Relaxed structures: Si0.8125Ge0.1875/Si0.5Ge0.5 on Si(110)

Each layer is strained to the substrate's lattice, and an alloy is one quasirandom cell.

A superlattice of the two layers (Ge44Si84), relaxed in r2SCAN:
128
Lattice="7.682 0 0 0 10.864 0 0 0 31.3032" pbc="T T T"
Si 1.918 9.543 0.949
Si 5.764 9.513 0.948
Si 3.844 10.86 0.936
Si 7.679 0.018 0.962
Si 1.917 4.064 0.955
Si 5.765 4.068 0.983
Si 3.845 5.398 0.986
Si 7.678 5.411 0.987
Si 5.76 8.127 2.85
Ge 3.842 1.374 2.893
Si 7.681 1.37 2.893
Si 1.895 2.746 2.893
Si 5.787 2.743 2.914
Si 3.867 6.761 2.888
Si 7.656 6.759 2.901
Ge 1.922 8.126 2.863
Si 7.674 0.017 4.806
Si 1.92 4.11 4.806
Si 5.76 4.083 4.849
Si 3.848 5.449 4.836
Ge 5.761 9.479 4.82
Si 3.85 0.02 4.855
Si 7.674 5.446 4.85
Ge 1.922 9.51 4.861
Si 3.869 1.349 6.78
Ge 7.652 1.348 6.774
Ge 1.946 2.746 6.767
Si 5.737 2.745 6.781
Si 0 6.78 6.788
Si 3.841 6.779 6.786
Si 1.917 8.129 6.804
Si 5.764 8.128 6.794
Si 1.92 4.099 8.729
Si 5.761 4.073 8.713
Si 3.848 5.429 8.718
Si 7.674 5.428 8.709
Si 1.921 9.515 8.693
Si 5.761 9.49 8.709
Si 7.676 10.849 8.732
Si 3.848 10.851 8.694
Si 0 1.364 10.642
Si 1.896 2.745 10.64
Si 5.785 2.742 10.65
Si 3.869 6.765 10.642
Si 7.654 6.764 10.638
Ge 1.924 8.128 10.631
Si 5.758 8.128 10.618
Ge 3.841 1.367 10.654
Si 1.921 4.111 12.548
Si 3.851 0.019 12.623
Si 7.674 0.02 12.564
Si 5.76 4.079 12.588
Si 3.849 5.44 12.578
Si 7.673 5.443 12.583
Ge 1.922 9.516 12.628
Ge 5.76 9.486 12.578
Si 3.868 1.347 14.547
Ge 7.654 1.372 14.512
Ge 1.954 2.738 14.493
Si 5.729 2.741 14.517
Si 3.842 6.771 14.528
Si 7.681 6.797 14.506
Si 5.756 8.119 14.534
Si 1.926 8.121 14.558
Si 3.845 0.048 16.508
Ge 7.679 0.028 16.53
Ge 5.728 4.047 16.512
Ge 1.954 4.078 16.51
Si 3.846 5.473 16.488
Ge 7.677 5.464 16.476
Ge 1.956 9.484 16.521
Ge 5.728 9.488 16.49
Si 3.869 1.314 18.493
Si 7.655 1.37 18.496
Ge 1.937 2.697 18.514
Si 5.744 2.701 18.493
Ge 3.813 6.748 18.501
Ge 0.028 6.811 18.488
Si 1.942 8.184 18.517
Ge 5.741 8.183 18.536
Si 5.733 4.034 20.42
Ge 0.001 5.383 20.446
Si 1.95 9.522 20.43
Ge 0 0.016 20.463
Si 3.841 0.016 20.461
Si 1.949 4.033 20.49
Si 3.841 5.381 20.455
Si 5.732 9.525 20.497
Si 3.814 1.324 22.42
Si 0.028 1.375 22.422
Si 1.936 2.7 22.411
Ge 5.748 2.701 22.399
Ge 3.871 6.746 22.414
Ge 7.652 6.806 22.409
Ge 1.937 8.184 22.398
Si 5.743 8.184 22.407
Ge 0 0.066 24.411
Si 3.842 0.061 24.403
Ge 1.95 4.041 24.384
Ge 5.732 4.041 24.436
Ge 0 5.447 24.408
Si 3.841 5.441 24.406
Ge 1.951 9.517 24.433
Ge 5.732 9.515 24.381
Si 3.869 1.321 26.387
Si 7.654 1.376 26.4
Ge 1.936 2.701 26.42
Si 5.745 2.701 26.412
Ge 3.811 6.745 26.397
Ge 0.031 6.808 26.405
Si 1.94 8.183 26.405
Ge 5.744 8.184 26.418
Si 3.841 0.015 28.347
Si 5.733 4.037 28.335
Si 1.949 9.517 28.319
Ge 0.001 0.012 28.356
Si 1.949 4.034 28.4
Ge 0.001 5.386 28.367
Si 3.84 5.391 28.364
Si 5.733 9.517 28.39
Si 3.816 1.326 30.305
Si 0.025 1.352 30.335
Si 1.928 2.707 30.335
Ge 5.755 2.706 30.319
Ge 3.87 6.756 30.323
Ge 7.652 6.787 30.345
Ge 1.927 8.191 30.295
Si 5.753 8.19 30.317
